Relaxed structures: P42/nmc ZrO2(001) on I-42d SiO2(110)

2 cells of ZrO2(001) on 1 of SiO2(110), with [1-10] along [1-11]; the film is strained by +1.5% and −3.9% in the plane and +0.8% along its normal. The learned potential PET-MAD placed the film on the substrate, for up to three pairs of terminations. DFT then relaxed up to 6 Å on each side of the interface, with the rest of the substrate held and the rest of the film rigid, and the same atoms of each slab alone.

The strained slab of P42/nmc ZrO2(001) alone (28 O and 14 Zr atoms), relaxed in r2SCAN+rVV10:
42
Lattice="5.025 0 0 -0.2748 5.0174 0 0 0 32" pbc="T T F"
O 2.698 1.267 7.11
O 0.047 3.776 7.11
Zr 1.511 0.012 8.113
Zr 3.886 2.521 8.112
O 0.186 1.265 9.025
O 2.561 3.773 9.025
O 2.707 1.256 9.763
O 0.057 3.766 9.761
Zr 4.014 0.019 10.707
Zr 1.363 2.529 10.705
O 0.375 1.087 11.735
O 2.749 3.593 11.735
O 2.896 1.076 12.383
O 0.245 3.587 12.382
Zr 1.493 0.025 13.416
Zr 3.868 2.534 13.416
O 0.171 1.282 14.435
O 2.546 3.79 14.435
O 2.684 1.281 14.981
O 0.034 3.79 14.981
Zr 4.006 0.026 15.999
Zr 1.356 2.534 15.999
O 0.17 1.28 17.085
O 2.546 3.788 17.085
O 2.682 1.279 17.575
O 0.032 3.788 17.575
Zr 1.493 0.025 18.66
Zr 3.868 2.534 18.66
O 0.173 1.284 19.646
O 2.548 3.793 19.646
O 2.686 1.281 20.269
O 0.036 3.789 20.269
Zr 4.002 0.022 21.25
Zr 1.352 2.531 21.25
O 0.184 1.261 22.277
O 2.559 3.77 22.277
O 2.699 1.258 22.983
O 0.05 3.767 22.983
Zr 1.511 0.004 23.982
Zr 3.886 2.513 23.982
O 0.187 1.261 24.901
O 2.562 3.77 24.901
